Relaxed structures from a DFT study of these cases:
- the reaction Si* + F* + H2(g) → SiH* + HF(g) at a top Si atom (originally bonded to 3 O and 1 F) on amorphous SiO2 with 4.1 F per nm²
- the reaction Si* + F* + SiH4(g) → SiH* + SiH3F(g) at a top Si atom (originally bonded to 3 O and 1 F) on amorphous SiO2 with 4.1 F per nm²
- a top Si atom (originally bonded to 3 O and 1 F) carrying 1 H (the surface has 1 F fewer) on amorphous SiO2 with 4.1 F per nm²

They can include metastable forms and reference structures, such as a clean host or a free molecule. Learned potentials proposed many of the starting structures, and made any amorphous part.

A slab (F5H7O54Si29), relaxed in r2SCAN+rVV10 with the first 43 atoms held:
95
Lattice="12.0481 0 0 -0.1842 12.0409 0 0 0 30" pbc="T T F"
H 6.495 8.504 6
H 1.397 2.37 6.221
H 5.891 4.253 6.189
H 11.44 11.547 6.235
O 0.269 11.591 6.618
O 0.771 2.226 6.933
O 8.161 3.645 7.092
H 10.633 4.226 7.212
Si 6.606 3.958 7.436
Si 6.571 8.685 7.449
Si 0.771 0.764 7.654
O 7.192 10.182 7.744
H 2.94 4.14 7.884
Si 9.444 3.98 8.027
O 5.941 2.668 8.148
O 7.549 7.546 8.092
O 5.076 8.57 8.086
O 2.237 0.405 8.21
O 6.488 5.182 8.481
O 9.145 0.083 8.704
O 11.695 0.874 8.784
O 9.067 5.368 8.81
O 3.884 10.753 8.875
O 9.703 2.679 8.951
Si 7.654 6.183 8.968
Si 7.948 10.878 9.001
Si 3.326 0.06 9.346
Si 10.2 1.178 9.301
Si 2.994 4.342 9.335
Si 4.285 9.267 9.312
Si 5.335 2.545 9.649
O 8.806 9.659 9.647
O 4.435 1.199 9.654
O 2.707 5.875 9.705
O 2.968 8.441 9.835
O 4.384 3.811 9.963
O 1.833 3.47 10.075
O 6.863 11.426 10.101
O 7.36 6.45 10.524
O 5.329 9.28 10.562
Si 2.962 7.071 10.73
O 2.308 11.819 10.685
O 6.532 2.605 10.753
O 10.303 1.106 10.918
Si 9.239 9.623 11.225
O 11.587 3.345 11.379
O 4.441 6.92 11.377
Si 1.153 3.301 11.524
O 8.935 3.237 11.63
O 9.224 8.067 11.609
O 10.679 10.267 11.572
Si 7.018 11.509 11.71
Si 10.34 2.449 11.847
O 1.752 7.086 11.804
Si 7.989 7.058 11.885
Si 5.262 8.244 11.854
Si 7.551 2.476 11.969
O 7.844 0.888 12.121
O 1.636 1.892 12.137
O 8.091 10.369 12.108
Si 2.113 0.347 12.161
O 1.555 4.543 12.481
O 6.699 7.845 12.485
O 5.611 11.351 12.478
O 11.47 6.136 12.737
O 0.689 11.513 12.73
Si 1.046 6.042 12.834
O 8.708 5.995 12.869
O 4.342 8.859 13.022
Si 11.344 10.739 12.987
O 3.429 0.289 13.11
O 10.457 2.082 13.408
O 7.019 2.945 13.421
Si 10.13 6.098 13.66
Si 4.674 11.867 13.71
O 10.249 11.589 13.828
O 11.644 9.415 13.865
O 1.541 6.388 14.325
O 5.676 0.978 14.489
Si 9.962 0.956 14.456
F 10.199 4.793 14.538
O 10.125 7.387 14.63
Si 4.164 9.122 14.6
Si 6.987 1.902 14.674
O 8.377 1.064 14.787
O 4.399 10.701 14.798
Si 11.086 8.584 15.133
O 2.713 8.654 15.092
F 5.255 8.326 15.408
Si 1.752 7.425 15.555
F 10.728 1.184 15.806
F 6.804 2.728 15.991
O 0.301 8.029 15.961
F 10.232 9.506 16.07
H 2.332 6.721 16.696

A slab (F5H7O54Si29), relaxed in r2SCAN+rVV10 with the first 43 atoms held:
95
Lattice="12.0481 0 0 -0.1842 12.0409 0 0 0 30" pbc="T T F"
H 6.495 8.504 6
H 1.397 2.37 6.221
H 5.891 4.253 6.189
H 11.44 11.547 6.235
O 0.269 11.591 6.618
O 0.771 2.226 6.933
O 8.161 3.645 7.092
H 10.633 4.226 7.212
Si 6.606 3.958 7.436
Si 6.571 8.685 7.449
Si 0.771 0.764 7.654
O 7.192 10.182 7.744
H 2.94 4.14 7.884
Si 9.444 3.98 8.027
O 5.941 2.668 8.148
O 7.549 7.546 8.092
O 5.076 8.57 8.086
O 2.237 0.405 8.21
O 6.488 5.182 8.481
O 9.145 0.083 8.704
O 11.695 0.874 8.784
O 9.067 5.368 8.81
O 3.884 10.753 8.875
O 9.703 2.679 8.951
Si 7.654 6.183 8.968
Si 7.948 10.878 9.001
Si 3.326 0.06 9.346
Si 10.2 1.178 9.301
Si 2.994 4.342 9.335
Si 4.285 9.267 9.312
Si 5.335 2.545 9.649
O 8.806 9.659 9.647
O 4.435 1.199 9.654
O 2.707 5.875 9.705
O 2.968 8.441 9.835
O 4.384 3.811 9.963
O 1.833 3.47 10.075
O 6.863 11.426 10.101
O 7.36 6.45 10.524
O 5.329 9.28 10.562
Si 2.962 7.071 10.73
O 2.308 11.819 10.685
O 6.532 2.605 10.753
O 10.309 1.104 10.915
Si 9.22 9.585 11.229
O 11.585 3.352 11.408
O 4.453 6.925 11.357
Si 1.151 3.284 11.53
O 10.663 10.238 11.539
O 8.945 3.226 11.647
O 9.185 8.029 11.657
Si 7.015 11.497 11.709
Si 10.347 2.433 11.861
O 1.842 7.082 11.865
Si 7.895 7.08 11.91
Si 5.205 8.276 11.86
Si 7.556 2.468 11.968
O 7.839 0.879 12.11
O 1.588 1.848 12.133
O 8.09 10.362 12.109
Si 2.092 0.304 12.17
O 1.56 4.514 12.507
O 6.649 7.944 12.476
O 5.603 11.34 12.471
O 0.708 11.401 12.741
Si 1.363 6.035 13.008
O 8.326 5.996 13.017
O 4.252 8.864 13.022
Si 11.357 10.605 12.972
O 3.415 0.273 13.117
O 11.887 6.504 13.314
O 10.471 1.994 13.405
O 7.057 2.921 13.439
O 11.586 9.186 13.713
Si 4.671 11.863 13.705
O 10.312 11.47 13.87
Si 11.434 7.704 14.33
Si 9.986 0.853 14.442
O 2.235 6.238 14.359
O 5.68 0.976 14.475
Si 8.938 6.071 14.508
Si 4.213 9.122 14.617
O 8.392 0.958 14.749
Si 7.026 1.846 14.667
O 9.903 7.35 14.724
F 9.716 4.73 14.765
O 4.426 10.704 14.805
F 5.395 8.346 15.307
O 2.829 8.641 15.27
F 7.776 6.16 15.55
Si 1.981 7.287 15.591
O 0.39 7.643 15.606
F 10.723 1.106 15.805
F 6.893 2.649 16.004
H 2.391 6.708 16.867
